Relaxed structures from a DFT study of interstitial H near the interface of amorphous Al2O3 on amorphous InGaZnO4

They can include metastable forms and reference structures, such as a clean host or a free molecule. Learned potentials proposed many of the starting structures, and made any amorphous part.

A periodic cell (Al52Ga20HIn20O158Zn20, charge +1), relaxed in r2SCAN:
271
Lattice="11 0 0 0 11 0 0 0 25.6374" pbc="T T T"
O 7.592 9.496 0.232
Ga 8.279 3.745 0.338
O 0.281 9.929 0.252
In 2.568 3.958 0.524
O 5.703 7.189 0.646
Zn 6.933 0.261 0.68
Zn 3.559 0.542 0.695
Ga 5.697 5.309 1.097
O 8.976 5.322 1.084
In 3.58 7.521 1.095
O 1.394 7.725 1.131
In 9.421 9.096 1.093
O 5.884 3.231 1.19
In 10.957 6.144 1.171
O 3.843 5.394 1.33
O 3.096 2.205 1.644
O 9.062 2.652 1.628
O 3.357 9.801 1.587
Zn 10.964 2.893 1.666
O 0.405 0.974 1.771
Zn 1.482 9.645 1.853
O 0.935 4.464 2.177
O 5.81 0.286 2.322
O 9.669 7.521 2.541
O 8.825 10.572 2.539
Ga 5.817 2.104 2.585
O 6.412 5.561 2.875
Zn 8.461 5.792 2.954
Ga 10.401 0.294 3.148
O 4.337 7.703 3.097
Ga 2.869 2.014 3.442
Zn 8.863 2.839 3.546
O 0.43 9.71 3.508
In 4.319 9.881 3.477
O 1.1 6.704 3.694
O 7.165 2.05 3.851
O 4.617 2.675 3.899
Zn 5.014 4.69 3.995
Ga 1.356 4.859 3.972
Ga 10.772 7.952 3.976
O 2.933 0.343 4.146
In 7.451 10.916 4.229
O 9.351 4.535 4.251
Zn 2.917 7.111 4.292
In 6.076 7.336 4.312
O 1.643 2.988 4.351
O 10.101 1.442 4.55
O 6.071 9.404 4.463
O 3.223 5.173 4.57
O 7.963 6.907 5.033
Zn 1.64 10.163 5.035
O 3.009 8.826 5.146
Ga 5.745 2.4 5.517
O 6.191 4.214 5.542
O 8.809 10.075 5.615
Zn 0.13 2.897 5.654
O 10.706 8.094 5.771
O 0.849 4.871 5.885
O 6.662 0.912 6.025
In 8.293 4.989 5.965
O 5.081 6.8 6.12
In 2.798 4.027 6.37
O 4.147 2.31 6.573
In 9.816 0.506 6.684
Zn 0.318 6.5 6.736
In 8.734 8.225 6.666
O 0.892 10.723 6.742
In 3.929 8.276 6.954
Zn 2.757 0.889 7.084
O 9.737 2.608 7.076
O 1.51 2.506 7.172
O 4.199 10.372 7.345
Zn 5.658 5.358 7.357
O 9.435 6.248 7.386
O 1.805 7.618 7.601
In 6.402 10.816 7.744
O 7.439 4.415 7.799
O 7.032 8.793 7.812
Ga 0.849 9.222 7.855
O 3.993 4.492 8.044
O 8.456 0.394 8.35
In 8.072 2.551 8.529
Ga 4.381 2.688 8.53
O 10.145 8.897 8.484
O 6.05 1.876 8.643
In 0.252 3.055 8.771
Zn 8.533 5.52 9.016
O 3.317 1.15 9.099
O 4.212 8.288 9.078
Ga 3.873 10.18 9.241
O 5.938 6.079 9.255
O 1.953 9.723 9.332
O 10.936 1.095 9.45
Zn 2.244 7.555 9.576
O 9.468 3.844 9.658
In 6.32 8.116 9.651
O 5.661 10.396 9.913
Zn 1.635 0.51 10.028
O 1.667 3.9 10.029
Ga 9.985 7.906 10.062
O 8.313 7.062 10.221
Ga 4.676 5.256 10.281
In 9.354 0.155 10.356
O 4.522 3.385 10.39
O 0.472 6.911 10.398
Zn 6.007 1.377 10.557
O 7.946 1.703 10.642
O 3.184 6.351 10.763
Ga 2.863 3.001 11.193
O 9.737 9.34 11.259
O 2.168 1.377 11.645
In 1.186 5.306 11.613
In 9.183 3.006 11.679
O 3.408 9.319 11.769
Ga 4.225 7.467 11.945
O 5.425 5.881 11.99
Zn 7.507 6.313 11.955
O 5.918 8.423 11.969
Zn 5.071 10.29 12.229
O 5.183 1.201 12.261
O 0.026 3.54 12.329
O 10.054 0.965 12.463
O 8.168 4.618 12.473
O 2.791 4.176 12.597
Ga 0.854 1.264 12.89
Ga 9.803 8.916 13.055
O 8.316 7.745 13.24
Ga 2.296 9.111 13.25
Zn 4.369 4.848 13.388
O 0.549 8.263 13.384
O 3.255 7.355 13.482
O 0.473 5.584 13.618
Ga 5.956 1.991 13.677
O 7.815 2.17 13.758
Ga 6.695 8.431 13.769
O 1.491 10.748 13.792
O 5.882 3.8 14.014
O 6.295 10.19 14.044
Al 0.035 3.949 14.115
Al 7.737 4.054 14.084
O 0.648 2.253 14.421
O 9.519 9.977 14.533
Al 0.636 6.968 14.603
In 9.381 1.098 14.71
O 9.401 3.752 14.905
O 7.462 5.576 15.062
O 3.068 9.242 15.08
O 5.735 7.609 15.229
O 4.123 5.691 15.315
Al 3.621 7.515 15.294
O 5.371 1.442 15.391
Al 1.881 10.463 15.521
O 10.214 7.257 15.593
Al 6.22 10.907 15.645
O 1.963 6.748 15.695
O 3.065 3.359 15.766
Al 5.815 5.72 15.82
O 0.688 4.215 15.982
Al 2.472 5.032 16.037
Al 8.659 6.503 16.032
Al 9.826 8.998 15.998
Al 1.404 2.488 16.075
O 7.878 0.304 16.221
O 2.233 0.965 16.293
O 8.19 8.263 16.332
O 0.452 9.705 16.345
Al 4.614 2.765 16.379
O 10.481 1.838 16.663
Al 9.774 3.559 16.714
O 5.73 4.125 16.772
O 5.543 9.759 16.792
Al 6.525 8.228 16.934
O 8.939 5.167 17.204
O 8.042 2.849 17.302
O 3.939 7.681 17.267
O 6.65 6.398 17.383
Al 7.253 4.397 17.633
Al 7.815 1.19 17.717
O 2.517 5.215 17.814
Al 4.189 9.321 17.839
O 2.739 10.196 17.777
O 4.316 1.942 17.907
O 1.592 2.605 18.041
Al 1 9.617 18.05
Al 2.682 1.056 18.121
Al 2.722 6.885 18.311
O 10.344 3.546 18.518
O 1.359 7.969 18.514
O 10.173 9.126 18.54
Al 10.978 1.846 18.588
O 6.489 0.55 18.654
Al 1.186 4.332 18.663
O 6.772 8.525 18.713
O 0.785 0.218 18.822
O 0.139 5.769 18.889
O 9.221 0.951 18.991
Al 9.468 5.083 19.22
Al 7.213 6.812 19.168
O 7.479 4.778 19.347
O 8.958 6.869 19.329
Al 10.717 7.455 19.257
Al 5.11 1.541 19.479
O 4.556 9.354 19.629
Al 9.487 10.197 19.725
H 8.919 1.42 19.796
Al 6.367 9.968 19.813
O 3.323 0.923 19.885
O 3.443 6.756 19.93
O 1.892 4.255 20.349
O 5.942 6.411 20.349
O 0.448 1.952 20.426
O 6.001 2.819 20.45
O 7.984 10.212 20.535
Al 0.972 0.232 20.718
Al 4.831 7.778 20.745
Al 6.152 4.647 20.804
O 2.056 9.786 20.837
O 5.552 0.372 20.87
O 9.779 4.734 20.943
Al 3.747 10.496 20.945
O 0.113 7.517 20.988
Al 2.952 5.499 21.064
O 10.442 10.407 21.116
O 6.203 8.795 21.446
Al 1.299 3.018 21.492
O 4.379 4.59 21.63
Al 6.572 1.675 21.845
Al 0.057 5.817 21.82
Al 1.664 8.206 21.782
O 3.609 8.267 22.009
O 8.275 2.327 22.215
O 1.821 6.307 22.152
Al 7.571 9.63 22.172
O 7.194 4.873 22.308
Al 8.884 4.239 22.405
O 1.004 0.518 22.526
O 2.696 2.489 22.511
O 0.433 4 22.643
O 3.859 10.954 22.758
Al 4.138 3.413 22.94
Al 10.614 10.276 22.909
O 6.951 0.117 23.007
O 9.056 9.1 22.997
O 5.61 2.446 23.133
O 9.776 5.974 23.081
Al 2.47 0.887 23.323
O 0.772 8.891 23.282
O 5.021 6.441 23.57
Al 4.145 7.911 23.641
Al 6.577 5.772 23.723
Al 9.273 7.487 23.783
Al 5.327 10.834 23.76
Al 8.719 1.754 23.869
O 10.002 0.551 24.19
O 9.309 3.558 24.186
O 7.573 7.185 24.197
Al 0.101 3.941 24.345
O 5.367 9.127 24.25
O 4.056 3.499 24.705
O 2.83 8.053 24.767
O 2.147 0.552 24.978
Al 5.714 2.669 25.034
Al 1.049 8.409 25.026
O 6.687 4.616 25.1
O 5.19 0.834 25.225
O 7.506 1.966 25.167
O 0.999 5.16 25.213
O 10.269 7.683 25.237
Al 6.567 8.241 25.222
O 0.564 2.584 25.363
Al 0.447 0.758 25.54

A periodic cell (Al52Ga20HIn20O158Zn20, net moment 1 μB), relaxed in r2SCAN:
271
Lattice="11 0 0 0 11 0 0 0 25.6374" pbc="T T T"
O 7.574 9.487 0.215
O 0.277 9.92 0.238
Ga 8.296 3.767 0.32
In 2.569 3.954 0.493
Zn 6.935 0.255 0.675
Zn 3.546 0.543 0.673
O 5.707 7.196 0.663
Ga 5.689 5.308 1.079
O 8.961 5.343 1.102
In 3.574 7.519 1.074
O 1.385 7.722 1.127
In 9.409 9.092 1.052
O 5.839 3.232 1.174
In 10.945 6.147 1.169
O 3.834 5.394 1.307
O 3.075 2.205 1.635
O 9.082 2.673 1.609
Zn 10.986 2.893 1.64
O 3.342 9.811 1.583
O 0.403 0.971 1.739
Zn 1.465 9.643 1.841
O 0.927 4.474 2.178
O 5.817 0.287 2.341
O 9.642 7.548 2.536
O 8.796 10.599 2.464
Ga 5.799 2.118 2.572
O 6.387 5.554 2.868
Zn 8.443 5.82 2.965
Ga 10.369 0.302 3.091
O 4.291 7.698 3.086
Ga 2.838 2.025 3.433
Zn 8.852 2.877 3.513
O 0.401 9.728 3.497
In 4.274 9.878 3.479
O 1.049 6.718 3.703
O 7.162 2.083 3.819
O 4.591 2.679 3.888
Zn 4.984 4.691 3.98
Ga 1.332 4.873 3.971
Ga 10.732 7.982 3.975
O 2.901 0.355 4.138
In 7.38 10.918 4.132
O 9.348 4.553 4.261
Zn 2.87 7.119 4.274
In 6.027 7.319 4.293
O 1.624 3.004 4.358
O 6.029 9.384 4.447
O 10.101 1.466 4.489
O 3.199 5.186 4.562
O 7.923 6.892 5.003
Zn 1.604 10.191 5.036
O 2.958 8.834 5.128
Ga 5.701 2.416 5.506
O 6.166 4.222 5.532
O 8.764 10.063 5.486
Zn 0.111 2.954 5.66
O 10.648 8.122 5.775
O 6.571 0.883 5.936
O 0.84 4.907 5.894
In 8.27 4.984 5.969
O 5.047 6.821 6.121
In 2.78 4.045 6.381
In 9.762 0.547 6.499
O 4.125 2.325 6.584
In 8.661 8.238 6.601
Zn 0.277 6.53 6.739
O 0.821 10.747 6.725
In 3.869 8.29 6.939
O 9.702 2.634 7.022
Zn 2.72 0.928 7.104
O 1.477 2.525 7.173
O 4.128 10.394 7.31
Zn 5.636 5.39 7.37
O 9.394 6.296 7.39
O 1.733 7.676 7.606
In 6.337 10.82 7.67
O 7.414 4.433 7.798
O 7.019 8.807 7.792
Ga 0.797 9.288 7.888
O 3.983 4.509 8.027
O 8.417 0.412 8.149
In 8.069 2.555 8.514
O 6.056 1.879 8.637
Ga 4.39 2.713 8.551
O 10.098 9.038 8.606
In 0.231 3.048 8.797
Zn 8.523 5.515 9.03
O 4.179 8.321 9.048
O 3.308 1.168 9.113
Ga 3.855 10.215 9.22
O 5.914 6.11 9.259
O 1.933 9.759 9.34
O 10.928 1.107 9.512
O 9.427 3.809 9.644
Zn 2.237 7.594 9.575
In 6.292 8.144 9.654
O 5.678 10.391 9.808
O 1.683 3.893 10
In 9.336 10.935 10.006
Zn 1.624 0.516 10.104
Ga 9.975 7.9 10.125
O 8.304 7.069 10.221
Ga 4.68 5.281 10.326
O 4.527 3.415 10.375
O 0.472 6.916 10.366
Zn 6.089 1.272 10.547
O 8.042 1.518 10.581
O 3.189 6.402 10.754
Ga 2.87 3 11.186
O 9.75 9.366 11.293
In 1.195 5.32 11.591
O 2.167 1.392 11.687
In 9.181 2.849 11.722
O 3.384 9.36 11.801
O 5.895 8.479 11.944
O 5.429 5.924 12.003
Zn 7.521 6.281 11.963
Ga 4.22 7.505 11.956
O 5.202 1.222 12.227
O 10.954 3.668 12.251
O 8.115 4.538 12.384
Zn 5.002 10.324 12.369
O 2.831 4.23 12.527
O 10.106 1.053 12.737
Ga 0.926 1.261 13.024
Ga 9.796 8.944 13.097
O 8.304 7.751 13.206
Ga 2.29 9.119 13.301
Zn 4.347 4.894 13.418
O 0.547 8.279 13.4
O 3.259 7.357 13.491
O 0.585 5.613 13.63
Ga 5.922 2.037 13.671
O 7.778 2.182 13.741
Ga 6.691 8.438 13.753
O 1.531 10.749 13.891
O 5.869 3.841 14.007
Al 0.064 3.992 14.043
Al 7.748 4.06 14.042
O 6.249 10.192 14.045
O 0.988 2.507 14.326
Al 0.653 6.987 14.633
O 9.492 9.937 14.593
In 9.304 1.07 14.769
O 9.437 3.797 14.826
O 7.472 5.582 15.023
O 3.127 9.241 15.085
O 5.741 7.61 15.207
O 4.13 5.702 15.329
Al 3.653 7.515 15.308
O 5.311 1.451 15.359
O 10.215 7.24 15.603
Al 1.956 10.444 15.629
Al 6.181 10.931 15.649
O 1.982 6.785 15.73
O 3.076 3.408 15.819
Al 5.832 5.692 15.81
Al 8.65 6.494 16.035
Al 1.416 2.524 16.068
O 0.67 4.271 16.072
Al 2.456 5.057 16.072
Al 9.84 8.979 16.063
O 7.819 0.318 16.202
O 2.255 1 16.299
O 8.193 8.247 16.35
Al 4.599 2.763 16.399
O 0.483 9.668 16.36
O 10.543 1.875 16.462
Al 9.826 3.578 16.649
O 5.749 4.103 16.762
O 5.535 9.753 16.78
Al 6.518 8.222 16.919
O 8.078 2.807 17.218
O 8.929 5.145 17.182
O 3.969 7.666 17.284
O 6.649 6.395 17.354
Al 7.283 4.32 17.61
O 2.742 10.166 17.692
Al 7.893 1.152 17.762
O 2.525 5.215 17.847
Al 4.201 9.312 17.84
O 4.298 1.941 17.919
O 1.546 2.584 18.049
Al 2.64 1.056 18.134
Al 1 9.584 18.07
Al 2.743 6.878 18.326
O 10.318 3.511 18.485
O 10.193 9.085 18.537
O 6.478 0.537 18.634
Al 10.891 1.784 18.605
Al 1.157 4.307 18.628
O 1.382 7.948 18.556
O 9.345 0.766 18.692
O 6.746 8.508 18.702
O 0.881 0.207 18.818
O 0.117 5.746 18.88
Al 7.203 6.791 19.134
Al 9.456 5.046 19.204
O 7.458 4.747 19.321
O 8.941 6.835 19.321
Al 10.699 7.436 19.261
Al 5.112 1.524 19.465
O 4.553 9.351 19.628
Al 9.479 10.283 19.639
Al 6.381 9.977 19.782
O 3.336 0.898 19.882
H 8.264 2.292 19.932
O 3.458 6.745 19.944
O 1.87 4.251 20.34
O 5.949 6.401 20.34
O 0.437 1.923 20.429
O 5.948 2.822 20.463
O 7.993 10.182 20.502
Al 0.971 0.209 20.704
Al 4.842 7.772 20.738
Al 6.145 4.64 20.784
O 2.065 9.767 20.846
O 5.57 0.363 20.871
O 9.765 4.714 20.937
Al 3.756 10.482 20.94
O 0.105 7.485 20.992
Al 2.942 5.483 21.056
O 10.443 10.373 21.07
Al 1.285 3.003 21.468
O 6.199 8.786 21.456
O 4.371 4.594 21.643
Al 6.593 1.671 21.817
Al 0.051 5.792 21.804
Al 1.66 8.182 21.767
O 3.611 8.248 22.006
Al 7.587 9.626 22.131
O 1.818 6.288 22.155
O 8.255 2.362 22.279
O 7.183 4.87 22.298
Al 8.87 4.215 22.396
O 0.993 0.484 22.523
O 2.686 2.466 22.493
O 0.426 3.979 22.636
O 3.864 10.942 22.753
Al 4.137 3.379 22.914
Al 10.605 10.253 22.863
O 6.98 0.11 23.002
O 9.057 9.089 22.986
O 5.604 2.407 23.128
O 9.778 5.95 23.081
Al 2.464 0.864 23.299
O 0.762 8.868 23.27
O 5.023 6.448 23.617
Al 4.142 7.917 23.634
Al 6.576 5.766 23.712
Al 5.345 10.837 23.739
Al 9.275 7.474 23.76
Al 8.707 1.738 23.89
O 9.999 0.541 24.188
O 9.313 3.558 24.22
O 7.578 7.173 24.193
Al 0.1 3.942 24.333
O 5.356 9.132 24.251
O 4.053 3.484 24.683
O 2.824 8.056 24.763
O 2.145 0.539 24.96
Al 5.708 2.654 25.021
Al 1.041 8.402 25.009
O 6.692 4.614 25.099
O 5.191 0.818 25.227
O 7.498 1.959 25.189
O 0.991 5.161 25.214
O 10.263 7.672 25.226
Al 6.555 8.228 25.201
O 0.587 2.584 25.345
Al 0.442 0.75 25.504

A periodic cell (Al52Ga20HIn20O158Zn20, charge +1), relaxed in r2SCAN:
271
Lattice="11 0 0 0 11 0 0 0 25.6374" pbc="T T T"
O 7.601 9.477 0.189
O 0.288 9.916 0.223
In 2.559 3.956 0.487
Ga 8.057 3.627 0.612
Zn 6.928 0.209 0.685
Zn 3.566 0.557 0.689
O 5.705 7.221 0.658
O 8.906 5.213 1.142
Ga 5.693 5.374 1.069
In 3.555 7.522 1.068
O 1.37 7.704 1.122
In 9.422 9.084 1.076
O 6.082 3.188 1.197
In 10.909 6.113 1.176
O 3.848 5.383 1.274
O 3.148 2.238 1.633
Zn 10.941 2.89 1.633
O 3.352 9.804 1.56
O 0.433 0.967 1.739
O 9.063 2.534 1.717
Zn 1.475 9.638 1.834
O 0.918 4.45 2.167
O 5.822 0.266 2.337
O 9.644 7.495 2.523
O 8.802 10.569 2.475
Ga 5.823 2.083 2.608
O 6.375 5.544 2.86
Zn 8.434 5.802 3.014
Ga 10.379 0.294 3.08
O 4.282 7.678 3.074
Ga 2.842 2.02 3.425
O 0.399 9.703 3.479
In 4.267 9.854 3.475
Zn 8.879 2.825 3.626
O 1.057 6.692 3.687
O 7.17 2.044 3.866
O 4.602 2.662 3.886
Zn 4.992 4.672 3.995
Ga 1.334 4.852 3.97
Ga 10.742 7.954 3.964
O 2.885 0.335 4.091
In 7.385 10.885 4.16
O 1.62 2.987 4.35
O 9.361 4.533 4.284
Zn 2.872 7.1 4.281
In 6.015 7.301 4.303
O 6.024 9.361 4.436
O 10.133 1.424 4.507
O 3.203 5.166 4.556
O 7.919 6.864 4.992
Zn 1.602 10.181 5.028
O 2.96 8.825 5.119
Ga 5.7 2.394 5.528
O 6.175 4.2 5.534
O 8.77 10.042 5.5
Zn 0.13 2.942 5.683
O 10.644 8.094 5.759
O 6.536 0.84 5.944
O 0.852 4.9 5.895
In 8.278 4.967 5.99
O 5.035 6.809 6.126
In 2.785 4.045 6.395
In 9.777 0.526 6.508
O 4.116 2.317 6.588
In 8.665 8.218 6.606
Zn 0.283 6.521 6.744
O 0.832 10.734 6.725
In 3.864 8.289 6.943
O 9.693 2.622 7.01
Zn 2.712 0.923 7.134
O 1.476 2.521 7.188
O 4.109 10.389 7.325
Zn 5.638 5.391 7.385
O 9.397 6.284 7.397
O 1.737 7.676 7.606
In 6.331 10.8 7.686
O 7.405 4.426 7.809
O 7.02 8.788 7.797
Ga 0.808 9.287 7.902
O 3.991 4.503 8.032
O 8.416 0.4 8.141
In 8.067 2.539 8.504
O 6.058 1.866 8.635
Ga 4.397 2.709 8.557
O 10.101 9.028 8.601
In 0.238 3.04 8.823
Zn 8.517 5.504 9.04
O 3.31 1.169 9.142
O 4.18 8.316 9.055
Ga 3.853 10.211 9.238
O 5.921 6.106 9.273
O 1.932 9.757 9.359
O 10.934 1.092 9.518
O 9.416 3.788 9.634
Zn 2.252 7.595 9.577
In 6.295 8.138 9.665
O 5.681 10.382 9.813
O 1.718 3.886 9.989
In 9.338 10.911 9.983
Zn 1.622 0.503 10.147
Ga 9.984 7.887 10.12
O 8.314 7.059 10.227
Ga 4.697 5.276 10.349
O 4.555 3.409 10.379
O 0.489 6.913 10.361
Zn 6.086 1.265 10.55
O 8.043 1.484 10.582
O 3.202 6.405 10.765
Ga 2.895 2.985 11.178
O 9.766 9.359 11.285
In 1.253 5.335 11.572
O 2.169 1.399 11.717
In 9.159 2.832 11.704
O 3.39 9.375 11.816
O 5.439 5.928 12.017
Zn 7.526 6.27 11.968
Ga 4.228 7.513 11.971
O 5.901 8.483 11.954
O 5.22 1.222 12.241
O 10.94 3.699 12.154
O 8.127 4.528 12.398
Zn 5.016 10.326 12.387
O 2.857 4.223 12.512
O 10.131 1.113 12.78
Ga 0.952 1.295 13.078
Ga 9.805 8.918 13.08
O 8.31 7.734 13.204
Ga 2.293 9.139 13.313
Zn 4.358 4.888 13.43
O 0.561 8.268 13.394
O 3.262 7.37 13.501
Ga 5.939 2.035 13.687
O 0.64 5.58 13.651
O 7.797 2.192 13.785
Ga 6.705 8.435 13.76
Al 0 3.99 13.901
O 1.515 10.764 13.922
O 5.877 3.838 14.015
Al 7.754 4.064 14.06
O 6.271 10.192 14.056
O 0.984 2.604 14.346
Al 0.677 6.976 14.627
O 9.486 9.927 14.561
In 9.314 1.056 14.789
O 9.476 3.866 14.835
O 7.469 5.58 15.036
O 3.116 9.251 15.099
O 5.753 7.615 15.216
O 4.143 5.708 15.329
Al 3.66 7.525 15.313
O 5.331 1.449 15.376
O 10.224 7.234 15.573
O 1.991 6.783 15.74
Al 1.943 10.448 15.66
Al 6.203 10.93 15.661
O 3.076 3.413 15.832
Al 5.835 5.693 15.831
Al 8.671 6.48 16.023
Al 9.835 8.97 16.019
Al 1.401 2.548 16.101
Al 2.497 5.071 16.097
O 7.847 0.291 16.227
O 2.231 1.018 16.305
Al 4.601 2.761 16.405
O 0.705 4.278 16.366
O 8.206 8.23 16.352
O 0.45 9.682 16.38
O 10.532 1.883 16.456
Al 9.841 3.591 16.669
O 5.747 4.101 16.779
O 5.547 9.758 16.789
Al 6.525 8.217 16.922
O 8.076 2.807 17.203
O 8.927 5.153 17.194
O 3.978 7.688 17.266
O 6.644 6.388 17.378
Al 7.29 4.318 17.618
O 2.716 10.181 17.689
Al 7.904 1.16 17.767
Al 4.187 9.334 17.818
O 4.285 1.928 17.918
O 2.613 5.242 17.863
Al 2.623 1.06 18.147
O 1.538 2.564 18.108
Al 0.973 9.6 18.094
Al 2.764 6.909 18.323
O 10.282 3.506 18.523
Al 1.14 4.35 18.467
O 1.389 7.964 18.547
O 6.487 0.54 18.638
O 10.19 9.102 18.594
Al 10.886 1.813 18.669
O 6.779 8.508 18.701
O 9.309 0.846 18.797
O 0.108 5.772 18.82
O 0.848 0.221 18.858
Al 7.216 6.795 19.14
Al 9.476 5.052 19.208
O 7.494 4.7 19.341
Al 10.706 7.444 19.256
Al 5.096 1.496 19.447
O 8.947 6.83 19.367
O 4.558 9.338 19.597
Al 9.469 10.309 19.665
Al 6.383 9.96 19.756
O 3.315 0.881 19.893
O 3.498 6.782 19.933
O 1.863 4.323 20.28
O 5.971 6.365 20.34
O 0.4 1.948 20.507
O 5.99 2.752 20.463
O 7.973 10.226 20.522
Al 0.969 0.227 20.734
Al 4.873 7.766 20.717
O 5.514 0.299 20.845
Al 6.181 4.592 20.762
O 2.041 9.773 20.838
Al 3.745 10.436 20.949
O 9.852 4.744 20.951
Al 2.996 5.489 21.004
O 0.168 7.483 20.971
O 10.416 10.426 21.107
H 8.948 1.809 21.394
Al 1.344 3.074 21.418
O 6.234 8.739 21.426
O 4.404 4.562 21.601
Al 6.476 1.527 21.804
Al 0.21 5.822 21.777
Al 1.69 8.209 21.755
O 3.659 8.353 21.981
O 8.29 1.974 22.089
O 1.943 6.361 22.139
Al 7.563 9.622 22.132
O 7.222 4.863 22.307
Al 8.97 4.621 22.445
O 2.715 2.465 22.453
O 1.011 0.459 22.554
O 0.636 4.122 22.629
O 3.862 10.962 22.776
Al 4.156 3.38 22.9
Al 10.612 10.254 22.884
O 6.862 0.045 23.001
O 9.863 6.081 23.041
O 9.04 9.128 23.001
O 5.668 2.452 23.106
Al 2.472 0.894 23.306
O 0.74 8.842 23.273
O 4.991 6.435 23.557
Al 4.117 7.905 23.61
Al 6.537 5.761 23.707
Al 9.274 7.543 23.776
Al 5.296 10.786 23.793
Al 8.83 1.819 23.864
O 9.386 3.56 23.882
O 10.018 0.548 24.187
O 7.575 7.156 24.171
Al 0.129 3.941 24.275
O 5.322 9.095 24.285
O 4.061 3.441 24.68
O 2.808 8.035 24.748
O 2.167 0.601 24.978
Al 5.746 2.671 24.98
Al 1.033 8.381 25.012
O 7.576 2.033 25.106
O 6.61 4.623 25.091
O 5.243 0.836 25.242
O 0.966 5.155 25.218
Al 6.566 8.226 25.192
O 0.505 2.583 25.328
O 10.237 7.662 25.256
Al 0.454 0.747 25.509
